Relaxed structures from a DFT study of HBr adsorbed on Mo(321)

They can include metastable forms and reference structures, such as a clean host or a free molecule. Learned potentials proposed many of the starting structures, and made any amorphous part.

A slab (BrHMo66), relaxed in rev-vdW-DF2 with the first 30 atoms held:
68
Lattice="9.9571 0 0 -1.9914 11.1768 0 0 0 25" pbc="T T F"
Mo 0 0 6
Mo 7.966 1.863 6
Mo 5.974 3.726 6
Mo 3.983 5.588 6
Mo 1.991 7.451 6
Mo 0 9.314 6
Mo 2.987 0.532 6.841
Mo 0.996 2.395 6.841
Mo 8.961 4.258 6.841
Mo 6.97 6.121 6.841
Mo 4.978 7.983 6.841
Mo 2.987 9.846 6.841
Mo 5.974 1.065 7.683
Mo 3.983 2.927 7.683
Mo 1.991 4.79 7.683
Mo 0 6.653 7.683
Mo 7.966 8.516 7.683
Mo 5.974 10.379 7.683
Mo 8.961 1.597 8.525
Mo 6.97 3.46 8.525
Mo 4.978 5.322 8.525
Mo 2.987 7.185 8.525
Mo 0.996 9.048 8.525
Mo -0.996 10.911 8.525
Mo 3.983 0.266 9.366
Mo 1.991 2.129 9.366
Mo 0 3.992 9.366
Mo 7.966 5.854 9.366
Mo 5.974 7.717 9.366
Mo 3.983 9.58 9.366
Mo 6.988 0.787 10.217
Mo 4.999 2.65 10.217
Mo 3.01 4.519 10.215
Mo 1.018 6.38 10.217
Mo -0.973 8.243 10.215
Mo 6.991 10.103 10.218
Mo 0.036 1.301 11.066
Mo 8.005 3.163 11.071
Mo 6.012 5.029 11.067
Mo 4.021 6.894 11.068
Mo 2.034 8.758 11.072
Mo 0.04 10.62 11.068
Mo 3.004 1.854 11.874
Mo 1.035 3.704 11.906
Mo -0.959 5.569 11.904
Mo 7.008 7.427 11.904
Mo 5.014 9.293 11.909
Mo 3.021 11.158 11.918
Mo 7.99 0.509 12.78
Mo 5.992 2.382 12.77
Mo 4.007 4.241 12.771
Mo 2.015 6.106 12.772
Mo 0.03 7.971 12.772
Mo 7.993 9.827 12.776
Mo 0.97 1.084 13.475
Mo 8.928 2.948 13.479
Mo 6.938 4.802 13.483
Mo 4.948 6.671 13.479
Mo 2.964 8.536 13.492
Mo 0.98 10.416 13.48
Mo 3.938 1.601 14.243
Mo 1.978 3.428 14.225
Mo -0.025 5.299 14.218
Mo 7.945 7.149 14.218
Mo 5.955 9.018 14.235
Mo 4.014 10.854 14.255
Br 5.795 1.44 16.338
H 5.273 0.779 17.582

A slab (BrHMo66), relaxed in rev-vdW-DF2 with the first 30 atoms held:
68
Lattice="9.9571 0 0 -1.9914 11.1768 0 0 0 25" pbc="T T F"
Mo 0 0 6
Mo 7.966 1.863 6
Mo 5.974 3.726 6
Mo 3.983 5.588 6
Mo 1.991 7.451 6
Mo 0 9.314 6
Mo 2.987 0.532 6.841
Mo 0.996 2.395 6.841
Mo 8.961 4.258 6.841
Mo 6.97 6.121 6.841
Mo 4.978 7.983 6.841
Mo 2.987 9.846 6.841
Mo 5.974 1.065 7.683
Mo 3.983 2.927 7.683
Mo 1.991 4.79 7.683
Mo 0 6.653 7.683
Mo 7.966 8.516 7.683
Mo 5.974 10.379 7.683
Mo 8.961 1.597 8.525
Mo 6.97 3.46 8.525
Mo 4.978 5.322 8.525
Mo 2.987 7.185 8.525
Mo 0.996 9.048 8.525
Mo -0.996 10.911 8.525
Mo 3.983 0.266 9.366
Mo 1.991 2.129 9.366
Mo 0 3.992 9.366
Mo 7.966 5.854 9.366
Mo 5.974 7.717 9.366
Mo 3.983 9.58 9.366
Mo 6.992 0.793 10.215
Mo 5.001 2.654 10.217
Mo 3.01 4.517 10.216
Mo 1.017 6.378 10.218
Mo -0.978 8.239 10.217
Mo 6.991 10.101 10.217
Mo 0.038 1.303 11.067
Mo 8.004 3.169 11.068
Mo 6.017 5.032 11.072
Mo 4.023 6.894 11.068
Mo 2.028 8.752 11.066
Mo 0.039 10.614 11.071
Mo 3.024 1.843 11.904
Mo 1.034 3.701 11.904
Mo -0.96 5.567 11.909
Mo 7.005 7.432 11.918
Mo 4.996 9.305 11.874
Mo 3.026 11.156 11.906
Mo 7.99 0.515 12.771
Mo 5.998 2.381 12.772
Mo 4.013 4.246 12.772
Mo 2.019 6.102 12.776
Mo 0.024 7.96 12.78
Mo 7.984 9.833 12.77
Mo 0.965 1.077 13.483
Mo 8.931 2.946 13.479
Mo 6.947 4.81 13.492
Mo 4.964 6.69 13.479
Mo 2.962 8.536 13.475
Mo 0.963 10.399 13.479
Mo 3.958 1.573 14.218
Mo 1.971 3.423 14.218
Mo -0.018 5.293 14.235
Mo 5.93 9.051 14.243
Mo 3.969 10.879 14.224
Mo 7.997 7.128 14.255
Br 7.787 8.886 16.342
H 7.261 8.221 17.579

A slab (BrHMo66), relaxed in rev-vdW-DF2 with the first 30 atoms held:
68
Lattice="9.9571 0 0 -1.9914 11.1768 0 0 0 25" pbc="T T F"
Mo 0 0 6
Mo 7.966 1.863 6
Mo 5.974 3.726 6
Mo 3.983 5.588 6
Mo 1.991 7.451 6
Mo 0 9.314 6
Mo 2.987 0.532 6.841
Mo 0.996 2.395 6.841
Mo 8.961 4.258 6.841
Mo 6.97 6.121 6.841
Mo 4.978 7.983 6.841
Mo 2.987 9.846 6.841
Mo 5.974 1.065 7.683
Mo 3.983 2.927 7.683
Mo 1.991 4.79 7.683
Mo 0 6.653 7.683
Mo 7.966 8.516 7.683
Mo 5.974 10.379 7.683
Mo 8.961 1.597 8.525
Mo 6.97 3.46 8.525
Mo 4.978 5.322 8.525
Mo 2.987 7.185 8.525
Mo 0.996 9.048 8.525
Mo -0.996 10.911 8.525
Mo 3.983 0.266 9.366
Mo 1.991 2.129 9.366
Mo 0 3.992 9.366
Mo 7.966 5.854 9.366
Mo 5.974 7.717 9.366
Mo 3.983 9.58 9.366
Mo 6.991 0.794 10.211
Mo 5 2.655 10.216
Mo 3.01 4.517 10.217
Mo 1.017 6.378 10.217
Mo -0.978 8.239 10.219
Mo 6.991 10.101 10.217
Mo 0.038 1.302 11.068
Mo 8.004 3.17 11.068
Mo 6.018 5.031 11.07
Mo 4.022 6.894 11.066
Mo 2.03 8.752 11.07
Mo 0.038 10.615 11.073
Mo 3.023 1.841 11.903
Mo 1.035 3.701 11.905
Mo -0.957 5.571 11.908
Mo 7.003 7.436 11.919
Mo 4.996 9.307 11.879
Mo 3.026 11.158 11.905
Mo 7.993 0.515 12.765
Mo 5.997 2.38 12.771
Mo 4.013 4.245 12.774
Mo 2.02 6.102 12.774
Mo 0.033 7.963 12.782
Mo 7.983 9.825 12.779
Mo 0.961 1.077 13.484
Mo 8.929 2.949 13.482
Mo 6.946 4.807 13.488
Mo 4.957 6.682 13.466
Mo 2.968 8.538 13.475
Mo 0.964 10.403 13.482
Mo 3.957 1.573 14.218
Mo 1.973 3.425 14.217
Mo -0.017 5.299 14.234
Mo 5.949 9.088 14.25
Mo 3.979 10.889 14.226
Mo 7.982 7.115 14.254
Br 6.731 7.794 16.577
H 7.568 8.691 17.445

A slab (BrHMo66), relaxed in rev-vdW-DF2 with the first 30 atoms held:
68
Lattice="9.9571 0 0 -1.9914 11.1768 0 0 0 25" pbc="T T F"
Mo 0 0 6
Mo 7.966 1.863 6
Mo 5.974 3.726 6
Mo 3.983 5.588 6
Mo 1.991 7.451 6
Mo 0 9.314 6
Mo 2.987 0.532 6.841
Mo 0.996 2.395 6.841
Mo 8.961 4.258 6.841
Mo 6.97 6.121 6.841
Mo 4.978 7.983 6.841
Mo 2.987 9.846 6.841
Mo 5.974 1.065 7.683
Mo 3.983 2.927 7.683
Mo 1.991 4.79 7.683
Mo 0 6.653 7.683
Mo 7.966 8.516 7.683
Mo 5.974 10.379 7.683
Mo 8.961 1.597 8.525
Mo 6.97 3.46 8.525
Mo 4.978 5.322 8.525
Mo 2.987 7.185 8.525
Mo 0.996 9.048 8.525
Mo -0.996 10.911 8.525
Mo 3.983 0.266 9.366
Mo 1.991 2.129 9.366
Mo 0 3.992 9.366
Mo 7.966 5.854 9.366
Mo 5.974 7.717 9.366
Mo 3.983 9.58 9.366
Mo 6.992 0.792 10.218
Mo 5.002 2.653 10.215
Mo 3.008 4.516 10.218
Mo 1.014 6.374 10.219
Mo -0.974 8.24 10.218
Mo 6.992 10.105 10.214
Mo 0.04 1.305 11.069
Mo 8.009 3.17 11.072
Mo 6.015 5.031 11.071
Mo 4.02 6.89 11.069
Mo 2.028 8.75 11.072
Mo 0.039 10.617 11.068
Mo 3.028 1.84 11.901
Mo 1.032 3.707 11.909
Mo -0.96 5.566 11.894
Mo 6.998 7.437 11.897
Mo 5.015 9.295 11.907
Mo 3.022 11.156 11.904
Mo 7.992 0.516 12.771
Mo 6.007 2.384 12.773
Mo 4.012 4.237 12.774
Mo 2.005 6.093 12.79
Mo 0.02 7.961 12.765
Mo 7.992 9.831 12.772
Mo 0.97 1.079 13.48
Mo 8.946 2.967 13.492
Mo 6.953 4.813 13.473
Mo 4.941 6.678 13.479
Mo 2.955 8.536 13.481
Mo 0.965 10.396 13.479
Mo 3.964 1.569 14.224
Mo 1.995 3.411 14.229
Mo 7.91 7.188 14.198
Mo 5.953 9.024 14.23
Mo 3.962 10.886 14.218
Mo 0.037 5.263 14.284
Br -0.133 6.14 16.815
H 0.84 5.441 17.691

A slab (BrHMo66), relaxed in rev-vdW-DF2 with the first 30 atoms held:
68
Lattice="9.9571 0 0 -1.9914 11.1768 0 0 0 25" pbc="T T F"
Mo 0 0 6
Mo 7.966 1.863 6
Mo 5.974 3.726 6
Mo 3.983 5.588 6
Mo 1.991 7.451 6
Mo 0 9.314 6
Mo 2.987 0.532 6.841
Mo 0.996 2.395 6.841
Mo 8.961 4.258 6.841
Mo 6.97 6.121 6.841
Mo 4.978 7.983 6.841
Mo 2.987 9.846 6.841
Mo 5.974 1.065 7.683
Mo 3.983 2.927 7.683
Mo 1.991 4.79 7.683
Mo 0 6.653 7.683
Mo 7.966 8.516 7.683
Mo 5.974 10.379 7.683
Mo 8.961 1.597 8.525
Mo 6.97 3.46 8.525
Mo 4.978 5.322 8.525
Mo 2.987 7.185 8.525
Mo 0.996 9.048 8.525
Mo -0.996 10.911 8.525
Mo 3.983 0.266 9.366
Mo 1.991 2.129 9.366
Mo 0 3.992 9.366
Mo 7.966 5.854 9.366
Mo 5.974 7.717 9.366
Mo 3.983 9.58 9.366
Mo 6.994 0.79 10.216
Mo 5.001 2.652 10.216
Mo 3.009 4.514 10.215
Mo 1.017 6.376 10.215
Mo -0.973 8.243 10.217
Mo 6.993 10.103 10.216
Mo 0.041 1.298 11.068
Mo 8.008 3.166 11.075
Mo 6.015 5.028 11.071
Mo 4.021 6.893 11.069
Mo 2.03 8.756 11.068
Mo 0.036 10.629 11.077
Mo 3.031 1.842 11.91
Mo 1.034 3.693 11.913
Mo -0.954 5.571 11.905
Mo 7.009 7.424 11.904
Mo 5.014 9.288 11.902
Mo 3.025 11.152 11.905
Mo 7.985 0.513 12.756
Mo 5.998 2.378 12.775
Mo 4.01 4.246 12.775
Mo 2.018 6.107 12.77
Mo 0.027 7.974 12.773
Mo 7.99 9.825 12.765
Mo 0.968 1.058 13.537
Mo 8.931 2.965 13.475
Mo 6.938 4.815 13.486
Mo 4.946 6.674 13.486
Mo 2.955 8.533 13.486
Mo 0.976 10.402 13.482
Mo 3.984 1.58 14.226
Mo 1.99 3.459 14.216
Mo -0.014 5.312 14.221
Mo 7.946 7.156 14.221
Mo 5.954 9.021 14.217
Mo 3.971 10.881 14.219
Br 9.748 0.782 16.039
H 0.76 1.119 17.106
